Relaxed surfaces of W3NiGa2C (Fd-3m)

Miller indices refer to the conventional cell with roughly a = 11.2 Å. A slab's termination, or an adsorbate's site, needn't be the most stable one. Unless it was free, the lattice is the bulk crystal's, which may come from another functional.

A (111) slab (8 C, 16 Ga, 8 Ni and 24 W atoms), relaxed in r2SCAN with the first 28 atoms held:
56
Lattice="7.9574 0 0 -3.9787 6.8913 0 0 0 26.2934" pbc="T T F"
C 1.989 1.019 6.312
W 0.642 2.668 6.346
W 3.336 2.668 6.346
C -0.112 4.659 6.312
C 4.091 4.659 6.312
W 1.989 5.001 6.346
Ni 5.968 1.149 6.589
W -1.989 4.009 7.028
W -3.491 6.61 7.028
W -0.488 6.61 7.028
Ga -0.659 1.916 8.452
Ga 4.638 1.916 8.452
Ga 1.989 6.504 8.452
W 1.989 1.728 8.574
W 0.502 4.304 8.574
W 3.477 4.304 8.574
Ga -1.989 5.743 8.977
Ni 0 0 9.809
Ni 3.979 0 9.809
Ni -1.989 3.446 9.809
C 1.989 3.446 9.809
Ga 5.968 1.149 10.662
W 0.455 2.56 10.993
W 3.523 2.56 10.993
W 1.989 5.217 10.993
Ga 1.989 0.421 11.176
Ga -0.63 4.958 11.176
Ga 4.608 4.958 11.176
W 4.423 0.256 12.602
W 7.513 0.256 12.602
W 5.968 2.933 12.602
C -0.024 2.283 13.05
C 4.003 2.283 13.05
Ni -1.989 5.743 13.05
C 1.989 5.77 13.05
W 1.989 1.72 13.463
W 0.495 4.308 13.463
W 3.483 4.308 13.463
Ga -1.989 4.201 14.901
Ga -3.324 6.514 14.901
Ga -0.654 6.514 14.901
W -0.42 2.055 15.148
W 4.399 2.055 15.148
W 1.989 6.228 15.148
Ga 1.989 3.446 15.522
C 5.968 1.149 16.272
Ni 1.989 1.138 16.353
Ni -0.009 4.6 16.353
Ni 3.988 4.6 16.353
W 4.413 0.251 17.226
W 7.523 0.251 17.226
W 5.968 2.944 17.226
Ga -1.989 5.743 17.318
Ga 0.616 2.653 17.825
Ga 3.362 2.653 17.825
Ga 1.989 5.031 17.825

A (111) slab (8 C, 16 Ga, 8 Ni and 24 W atoms), relaxed in r2SCAN with the first 28 atoms held:
56
Lattice="7.9574 0 0 -3.9787 6.8913 0 0 0 26.2934" pbc="T T F"
Ga 0.617 2.653 5.962
Ga 3.361 2.653 5.962
Ga 1.989 5.03 5.962
Ga -1.989 5.743 6.461
W 4.411 0.249 6.554
W 7.525 0.249 6.554
W 5.968 2.947 6.554
Ni 1.989 1.139 7.426
Ni -0.008 4.599 7.426
Ni 3.987 4.599 7.426
C 5.968 1.149 7.504
Ga 1.989 3.446 8.275
W -0.426 2.051 8.639
W 4.404 2.051 8.639
W 1.989 6.234 8.639
Ga -1.989 4.2 8.878
Ga -3.325 6.514 8.878
Ga -0.653 6.514 8.878
W 1.989 1.674 10.295
W 0.455 4.331 10.295
W 3.523 4.331 10.295
C 0 2.297 10.736
C 3.979 2.297 10.736
Ni -1.989 5.743 10.736
C 1.989 5.743 10.736
W 4.434 0.263 11.176
W 7.502 0.263 11.176
W 5.968 2.92 11.176
Ga 1.989 0.412 12.613
Ga -0.638 4.962 12.613
Ga 4.616 4.962 12.613
W 0.457 2.561 12.77
W 3.521 2.561 12.77
W 1.989 5.214 12.77
Ga 5.968 1.149 13.129
C 1.989 3.446 13.96
Ni -1.989 3.475 14.05
Ni -3.953 6.877 14.05
Ni -0.025 6.877 14.05
Ga -1.989 5.743 14.835
W 1.989 1.736 15.218
W 0.509 4.3 15.218
W 3.47 4.3 15.218
Ga -0.659 1.917 15.343
Ga 4.637 1.917 15.343
Ga 1.989 6.503 15.343
W -1.989 4.001 16.77
W -3.498 6.614 16.77
W -0.481 6.614 16.77
Ni 5.968 1.149 17.211
W 0.643 2.668 17.449
W 3.336 2.668 17.449
W 1.989 5 17.449
C 1.989 1.018 17.478
C -0.113 4.659 17.478
C 4.091 4.659 17.478

A (111) slab with N added as an adsorbate (8 C, 16 Ga, 1 N, 8 Ni and 24 W atoms), relaxed in r2SCAN with the first 28 atoms held:
57
Lattice="7.9574 0 0 -3.9787 6.8913 0 0 0 26.2934" pbc="T T F"
C 1.989 1.019 6.312
W 0.642 2.668 6.346
W 3.336 2.668 6.346
C -0.112 4.659 6.312
C 4.091 4.659 6.312
W 1.989 5.001 6.346
Ni 5.968 1.149 6.589
W -1.989 4.009 7.028
W -3.491 6.61 7.028
W -0.488 6.61 7.028
Ga -0.659 1.916 8.452
Ga 4.638 1.916 8.452
Ga 1.989 6.504 8.452
W 1.989 1.728 8.574
W 0.502 4.304 8.574
W 3.477 4.304 8.574
Ga -1.989 5.743 8.977
Ni 0 0 9.809
Ni 3.979 0 9.809
Ni -1.989 3.446 9.809
C 1.989 3.446 9.809
Ga 5.968 1.149 10.662
W 0.455 2.56 10.993
W 3.523 2.56 10.993
W 1.989 5.217 10.993
Ga 1.989 0.421 11.176
Ga -0.63 4.958 11.176
Ga 4.608 4.958 11.176
W 4.403 0.245 12.601
W 7.533 0.245 12.601
W 5.968 2.956 12.601
C -0.023 2.284 13.038
C 4.002 2.284 13.038
C 1.989 5.77 13.038
Ni -1.989 5.743 13.058
W 1.989 1.694 13.475
W 0.472 4.321 13.475
W 3.506 4.321 13.475
Ga -1.989 4.187 14.968
Ga -3.336 6.52 14.968
Ga -0.642 6.52 14.968
W -0.388 2.073 15.086
W 4.367 2.073 15.086
W 1.989 6.191 15.086
Ga 1.989 3.446 15.489
C 5.968 1.149 16.126
Ni 1.989 1.114 16.34
Ni -0.03 4.611 16.34
Ni 4.009 4.611 16.34
W 4.565 0.338 17.409
W 7.371 0.338 17.409
W 5.968 2.769 17.409
Ga -1.989 5.743 17.4
Ga 0.669 2.683 17.732
Ga 3.31 2.683 17.732
Ga 1.989 4.971 17.732
N 5.968 1.149 18.595

A (111) slab with N added as an adsorbate (8 C, 16 Ga, 1 N, 8 Ni and 24 W atoms), relaxed in r2SCAN with the first 28 atoms held:
57
Lattice="7.9574 0 0 -3.9787 6.8913 0 0 0 26.2934" pbc="T T F"
Ga 0.617 2.653 5.962
Ga 3.361 2.653 5.962
Ga 1.989 5.03 5.962
Ga -1.989 5.743 6.461
W 4.411 0.249 6.554
W 7.525 0.249 6.554
W 5.968 2.947 6.554
Ni 1.989 1.139 7.426
Ni -0.008 4.599 7.426
Ni 3.987 4.599 7.426
C 5.968 1.149 7.504
Ga 1.989 3.446 8.275
W -0.426 2.051 8.639
W 4.404 2.051 8.639
W 1.989 6.234 8.639
Ga -1.989 4.2 8.878
Ga -3.325 6.514 8.878
Ga -0.653 6.514 8.878
W 1.989 1.674 10.295
W 0.455 4.331 10.295
W 3.523 4.331 10.295
C 0 2.297 10.736
C 3.979 2.297 10.736
Ni -1.989 5.743 10.736
C 1.989 5.743 10.736
W 4.434 0.263 11.176
W 7.502 0.263 11.176
W 5.968 2.92 11.176
Ga 1.989 0.409 12.627
Ga -0.64 4.964 12.627
Ga 4.619 4.964 12.627
W 0.475 2.571 12.763
W 3.504 2.571 12.763
W 1.989 5.194 12.763
Ga 5.968 1.149 13.118
C 1.989 3.446 14
Ni -1.989 3.494 14.046
Ni -3.937 6.867 14.046
Ni -0.042 6.867 14.046
Ga -1.989 5.743 14.942
W 1.989 1.74 15.263
Ga -0.654 1.919 15.283
Ga 4.633 1.919 15.283
W 0.512 4.298 15.263
W 3.466 4.298 15.263
Ga 1.989 6.498 15.283
W -1.989 3.843 16.77
W -3.635 6.693 16.77
W -0.344 6.693 16.77
Ni 5.968 1.149 17.226
C 1.989 0.927 17.429
C -0.192 4.705 17.429
C 4.171 4.705 17.429
W 0.563 2.622 17.483
W 3.416 2.622 17.483
W 1.989 5.093 17.483
N 1.989 3.446 18.592

A (111) slab with N added as an adsorbate (8 C, 16 Ga, 1 N, 8 Ni and 24 W atoms), relaxed in r2SCAN with the first 28 atoms held:
57
Lattice="7.9574 0 0 -3.9787 6.8913 0 0 0 26.2934" pbc="T T F"
C 1.989 1.019 6.312
W 0.642 2.668 6.346
W 3.336 2.668 6.346
C -0.112 4.659 6.312
C 4.091 4.659 6.312
W 1.989 5.001 6.346
Ni 5.968 1.149 6.589
W -1.989 4.009 7.028
W -3.491 6.61 7.028
W -0.488 6.61 7.028
Ga -0.659 1.916 8.452
Ga 4.638 1.916 8.452
Ga 1.989 6.504 8.452
W 1.989 1.728 8.574
W 0.502 4.304 8.574
W 3.477 4.304 8.574
Ga -1.989 5.743 8.977
Ni 0 0 9.809
Ni 3.979 0 9.809
Ni -1.989 3.446 9.809
C 1.989 3.446 9.809
Ga 5.968 1.149 10.662
W 0.455 2.56 10.993
W 3.523 2.56 10.993
W 1.989 5.217 10.993
Ga 1.989 0.421 11.176
Ga -0.63 4.958 11.176
Ga 4.608 4.958 11.176
W 4.415 0.252 12.602
W 7.514 0.256 12.599
W 5.968 2.942 12.602
C -0.015 2.292 13.039
C 4 2.285 13.049
C 1.986 5.758 13.039
Ni -1.968 5.73 13.059
W 1.988 1.696 13.48
W 0.476 4.319 13.468
W 3.504 4.322 13.48
Ga -1.979 4.182 14.944
Ga -3.296 6.497 14.902
Ga -0.632 6.515 14.944
W -0.409 2.036 15.112
W 4.405 2.051 15.125
W 2.011 6.227 15.112
Ga 1.982 3.45 15.503
C 5.983 1.14 16.272
Ni 0.001 4.594 16.335
Ni 2.023 1.146 16.394
Ni 3.998 4.567 16.394
W 7.566 0.226 17.176
W 4.399 0.416 17.38
W 5.818 2.873 17.38
Ga -1.956 5.724 17.386
Ga 0.487 2.654 17.822
Ga 1.923 5.143 17.822
Ga 3.077 2.818 17.871
N 4.692 1.885 18.642

A (111) slab with O added as an adsorbate (8 C, 16 Ga, 8 Ni, 1 O and 24 W atoms), relaxed in r2SCAN with the first 28 atoms held:
57
Lattice="7.9574 0 0 -3.9787 6.8913 0 0 0 26.2934" pbc="T T F"
Ga 0.617 2.653 5.962
Ga 3.361 2.653 5.962
Ga 1.989 5.03 5.962
Ga -1.989 5.743 6.461
W 4.411 0.249 6.554
W 7.525 0.249 6.554
W 5.968 2.947 6.554
Ni 1.989 1.139 7.426
Ni -0.008 4.599 7.426
Ni 3.987 4.599 7.426
C 5.968 1.149 7.504
Ga 1.989 3.446 8.275
W -0.426 2.051 8.639
W 4.404 2.051 8.639
W 1.989 6.234 8.639
Ga -1.989 4.2 8.878
Ga -3.325 6.514 8.878
Ga -0.653 6.514 8.878
W 1.989 1.674 10.295
W 0.455 4.331 10.295
W 3.523 4.331 10.295
C 0 2.297 10.736
C 3.979 2.297 10.736
Ni -1.989 5.743 10.736
C 1.989 5.743 10.736
W 4.434 0.263 11.176
W 7.502 0.263 11.176
W 5.968 2.92 11.176
Ga 1.989 0.409 12.62
Ga -0.641 4.964 12.62
Ga 4.619 4.964 12.62
W 0.468 2.567 12.764
W 3.511 2.567 12.764
W 1.989 5.202 12.764
Ga 5.968 1.149 13.124
C 1.989 3.446 13.988
Ni -1.989 3.491 14.047
Ni -3.939 6.869 14.047
Ni -0.039 6.869 14.047
Ga -1.989 5.743 14.933
W 1.989 1.723 15.224
W 0.497 4.307 15.224
W 3.481 4.307 15.224
Ga -0.647 1.923 15.303
Ga 4.626 1.923 15.303
Ga 1.989 6.49 15.303
W -1.989 3.865 16.77
W -3.616 6.682 16.77
W -0.363 6.682 16.77
Ni 5.968 1.149 17.196
C 1.989 0.946 17.432
C -0.176 4.696 17.432
C 4.154 4.696 17.432
W 0.632 2.662 17.471
W 3.347 2.662 17.471
W 1.989 5.013 17.471
O 1.989 3.446 18.822

A (111) slab with O added as an adsorbate (8 C, 16 Ga, 8 Ni, 1 O and 24 W atoms), relaxed in r2SCAN with the first 28 atoms held:
57
Lattice="7.9574 0 0 -3.9787 6.8913 0 0 0 26.2934" pbc="T T F"
C 1.989 1.019 6.312
W 0.642 2.668 6.346
W 3.336 2.668 6.346
C -0.112 4.659 6.312
C 4.091 4.659 6.312
W 1.989 5.001 6.346
Ni 5.968 1.149 6.589
W -1.989 4.009 7.028
W -3.491 6.61 7.028
W -0.488 6.61 7.028
Ga -0.659 1.916 8.452
Ga 4.638 1.916 8.452
Ga 1.989 6.504 8.452
W 1.989 1.728 8.574
W 0.502 4.304 8.574
W 3.477 4.304 8.574
Ga -1.989 5.743 8.977
Ni 0 0 9.809
Ni 3.979 0 9.809
Ni -1.989 3.446 9.809
C 1.989 3.446 9.809
Ga 5.968 1.149 10.662
W 0.455 2.56 10.993
W 3.523 2.56 10.993
W 1.989 5.217 10.993
Ga 1.989 0.421 11.176
Ga -0.63 4.958 11.176
Ga 4.608 4.958 11.176
W 4.406 0.246 12.595
W 7.53 0.246 12.595
W 5.968 2.953 12.595
C -0.026 2.282 13.041
C 4.004 2.282 13.041
C 1.989 5.772 13.041
Ni -1.989 5.743 13.065
W 1.989 1.7 13.473
W 0.477 4.319 13.473
W 3.501 4.319 13.473
Ga -1.989 4.188 14.953
Ga -3.335 6.52 14.953
Ga -0.643 6.52 14.953
W -0.383 2.076 15.095
W 4.362 2.076 15.095
W 1.989 6.185 15.095
Ga 1.989 3.446 15.5
C 5.968 1.149 16.125
Ni 1.989 1.109 16.354
Ni -0.034 4.614 16.354
Ni 4.013 4.614 16.354
W 4.553 0.332 17.365
W 7.383 0.332 17.365
W 5.968 2.783 17.365
Ga -1.989 5.743 17.377
Ga 0.67 2.684 17.755
Ga 3.309 2.684 17.755
Ga 1.989 4.969 17.755
O 5.968 1.149 18.632

A (111) slab with O added as an adsorbate (8 C, 16 Ga, 8 Ni, 1 O and 24 W atoms), relaxed in r2SCAN with the first 28 atoms held:
57
Lattice="7.9574 0 0 -3.9787 6.8913 0 0 0 26.2934" pbc="T T F"
Ga 0.617 2.653 5.962
Ga 3.361 2.653 5.962
Ga 1.989 5.03 5.962
Ga -1.989 5.743 6.461
W 4.411 0.249 6.554
W 7.525 0.249 6.554
W 5.968 2.947 6.554
Ni 1.989 1.139 7.426
Ni -0.008 4.599 7.426
Ni 3.987 4.599 7.426
C 5.968 1.149 7.504
Ga 1.989 3.446 8.275
W -0.426 2.051 8.639
W 4.404 2.051 8.639
W 1.989 6.234 8.639
Ga -1.989 4.2 8.878
Ga -3.325 6.514 8.878
Ga -0.653 6.514 8.878
W 1.989 1.674 10.295
W 0.455 4.331 10.295
W 3.523 4.331 10.295
C 0 2.297 10.736
C 3.979 2.297 10.736
Ni -1.989 5.743 10.736
C 1.989 5.743 10.736
W 4.434 0.263 11.176
W 7.502 0.263 11.176
W 5.968 2.92 11.176
Ga 1.989 0.419 12.613
Ga -0.634 4.963 12.61
Ga 4.613 4.963 12.61
W 0.457 2.57 12.786
W 3.521 2.57 12.786
W 1.989 5.228 12.766
Ga 5.968 1.13 13.138
Ni -1.99 3.458 14.024
C 1.989 3.484 13.972
Ni -0.003 6.863 14.062
Ni 3.981 6.862 14.062
Ga -1.99 5.744 14.802
W 1.989 1.743 15.163
W 0.467 4.29 15.202
W 3.511 4.289 15.203
Ga -0.674 1.896 15.34
Ga 4.653 1.896 15.34
Ga 1.989 6.419 15.461
W -1.989 4.06 16.774
W -3.455 6.636 16.759
W -0.524 6.636 16.759
Ni 5.969 1.216 17.231
C 1.989 1.103 17.431
W 3.344 2.75 17.378
W 0.635 2.75 17.377
C -0.044 4.716 17.424
C 4.023 4.716 17.424
W 1.989 5.243 17.964
O 1.989 5.522 19.636
